Relaxed structures: Pm-3m SrTiO3(110) on P213 ZrOS(110)

2 cells of SrTiO3(110) on 1 of ZrOS(110), with [1-10] along [001]; the film is strained by +3.4% and +3.4% in the plane and −1.9% along its normal. The learned potential PET-MAD placed the film on the substrate, for up to three pairs of terminations. DFT then relaxed up to 6 Å on each side of the interface, with the rest of the substrate held and the rest of the film rigid, and the same atoms of each slab alone.

The interface (62 O, 20 S, 14 Sr, 14 Ti and 20 Zr atoms), relaxed in r2SCAN+rVV10:
130
Lattice="5.708 0 0 0 8.0724 0 0 0 53.76" pbc="T T F"
S 5.125 6.307 7.418
S 0.274 2.587 7.912
O 2.346 5.165 8.19
Zr 4.727 0.52 8.438
O 3.213 1.991 8.73
Zr 3.85 4.045 8.749
Zr 1.07 5.971 9.461
O 0.639 8.054 9.459
O 5.167 4.804 10.127
Zr 1.822 1.511 10.164
S 3.314 7.425 10.216
S 2.386 4.021 10.859
S 5.21 2.026 11.466
O 2.308 1.268 12.18
Zr 4.704 4.633 12.173
S 0.479 6.715 12.176
Zr 3.876 0 12.749
O 3.394 6.054 12.941
O 0.54 4.036 13.431
Zr 1.022 2.018 13.623
O 5.168 0.764 14.195
S 3.327 3.367 14.195
Zr 1.832 5.482 14.195
S 2.381 0 14.864
S 5.235 6.054 15.544
Zr 4.686 0.572 16.213
S 0.473 2.687 16.213
O 2.314 5.291 16.213
Zr 3.876 4.036 16.785
O 3.394 2.018 16.977
O 0.54 0 17.467
Zr 1.022 6.054 17.659
Zr 1.832 1.446 18.231
O 5.168 4.8 18.231
S 3.327 7.404 18.231
S 2.381 4.036 18.9
S 5.235 2.018 19.58
O 2.314 1.254 20.249
Zr 4.686 4.609 20.249
S 0.473 6.723 20.249
Zr 3.876 0 20.822
O 3.394 6.054 21.013
O 0.54 4.036 21.503
Zr 1.024 2.025 21.666
O 5.16 0.772 22.247
S 3.329 3.372 22.263
Zr 1.842 5.478 22.313
S 2.365 0.003 22.958
S 5.242 6.087 23.604
Zr 4.658 0.556 24.248
S 0.507 2.673 24.203
O 2.32 5.303 24.347
Zr 3.958 4.073 24.851
O 3.481 2.023 25.051
O 0.414 0.034 25.592
Zr 0.987 6.073 25.818
Zr 1.74 1.517 26.119
O 5.29 4.712 26.207
S 3.241 7.525 26.523
S 2.527 3.936 26.951
O 0.683 1.929 27.824
O 0.607 6.52 27.89
Sr 4.854 4.553 28.639
Sr 4.764 0.393 29.011
Ti 1.741 2.57 29.269
Ti 1.804 6.632 29.263
O 2.14 0.321 29.404
O 1.485 4.335 29.499
O 3.503 2.525 30.108
O 3.578 6.223 30.106
O 0.47 2.18 30.565
O 0.565 6.605 30.623
Ti 4.591 2.55 31.71
Ti 4.582 6.539 31.719
O 4.461 0.302 31.754
O 4.741 4.363 31.819
Sr 1.715 0.444 31.899
Sr 1.677 4.502 31.897
O 3.111 2.439 33.013
O 3.095 6.384 33.015
O 0.277 2.349 33.177
O 0.256 6.454 33.194
O 1.725 0.394 34.471
Sr 4.579 0.394 34.471
Ti 1.725 2.412 34.471
O 1.725 4.43 34.471
Sr 4.579 4.43 34.471
Ti 1.725 6.448 34.471
O 0.298 2.412 35.825
O 3.152 2.412 35.825
O 0.298 6.448 35.825
O 3.152 6.448 35.825
Sr 1.725 0.394 37.179
O 4.579 0.394 37.179
Ti 4.579 2.412 37.179
Sr 1.725 4.43 37.179
O 4.579 4.43 37.179
Ti 4.579 6.448 37.179
O 0.298 2.412 38.532
O 3.152 2.412 38.532
O 0.298 6.448 38.532
O 3.152 6.448 38.532
O 1.725 0.394 39.886
Sr 4.579 0.394 39.886
Ti 1.725 2.412 39.886
O 1.725 4.43 39.886
Sr 4.579 4.43 39.886
Ti 1.725 6.448 39.886
O 0.298 2.412 41.24
O 3.152 2.412 41.24
O 0.298 6.448 41.24
O 3.152 6.448 41.24
Sr 1.667 0.364 42.559
O 4.598 0.426 42.59
Ti 4.514 2.317 42.603
Sr 1.667 4.4 42.559
O 4.598 4.462 42.59
Ti 4.514 6.353 42.603
O 0.52 2.41 43.764
O 0.52 6.446 43.764
O 3.445 2.418 44.126
O 3.445 6.454 44.126
O 1.877 0.399 45.331
Sr 4.53 0.372 45.295
Ti 1.458 2.387 45.292
O 1.877 4.435 45.331
Sr 4.53 4.408 45.295
Ti 1.458 6.423 45.292
O 0.079 2.401 46.343
O 0.079 6.438 46.343

The strained slab of Pm-3m SrTiO3(110) alone (42 O, 14 Sr and 14 Ti atoms), relaxed in r2SCAN+rVV10:
70
Lattice="5.708 0 0 0 8.0724 0 0 0 32" pbc="T T F"
O 0.178 2.408 6.856
O 0.178 6.445 6.856
O 1.929 0.373 7.899
Sr 4.618 0.402 7.86
Ti 1.545 2.432 7.926
O 1.928 4.409 7.9
Sr 4.619 4.439 7.859
Ti 1.545 6.468 7.926
O 3.528 2.395 8.996
O 3.528 6.431 8.996
O 0.592 2.403 9.455
O 0.592 6.441 9.455
O 4.644 0.348 10.569
Sr 1.714 0.412 10.627
Ti 4.553 2.497 10.554
Sr 1.713 4.448 10.627
O 4.646 4.384 10.568
Ti 4.553 6.533 10.555
O 3.126 2.4 11.834
O 3.125 6.435 11.834
O 0.284 2.39 12.004
O 0.284 6.427 12.004
O 1.722 0.39 13.28
Sr 4.576 0.39 13.28
Ti 1.722 2.408 13.28
O 1.722 4.426 13.28
Sr 4.576 4.426 13.28
Ti 1.722 6.444 13.28
O 0.295 2.408 14.633
O 3.149 2.408 14.633
O 0.295 6.444 14.633
O 3.149 6.444 14.633
Sr 1.722 0.39 15.987
O 4.576 0.39 15.987
Ti 4.576 2.408 15.987
Sr 1.722 4.426 15.987
O 4.576 4.426 15.987
Ti 4.576 6.444 15.987
O 0.295 2.408 17.341
O 3.149 2.408 17.341
O 0.295 6.444 17.341
O 3.149 6.444 17.341
O 1.722 0.39 18.695
Sr 4.576 0.39 18.695
Ti 1.722 2.408 18.695
O 1.722 4.426 18.695
Sr 4.576 4.426 18.695
Ti 1.722 6.444 18.695
O 0.295 2.408 20.048
O 3.149 2.408 20.048
O 0.295 6.444 20.048
O 3.149 6.444 20.048
Sr 1.664 0.36 21.368
O 4.595 0.422 21.399
Ti 4.511 2.313 21.411
Sr 1.664 4.396 21.368
O 4.595 4.458 21.399
Ti 4.511 6.349 21.411
O 0.517 2.406 22.573
O 0.517 6.442 22.573
O 3.442 2.414 22.934
O 3.442 6.451 22.934
O 1.874 0.395 24.139
Sr 4.527 0.368 24.104
Ti 1.456 2.384 24.101
O 1.874 4.431 24.139
Sr 4.527 4.404 24.104
Ti 1.456 6.42 24.101
O 0.076 2.398 25.152
O 0.076 6.434 25.152
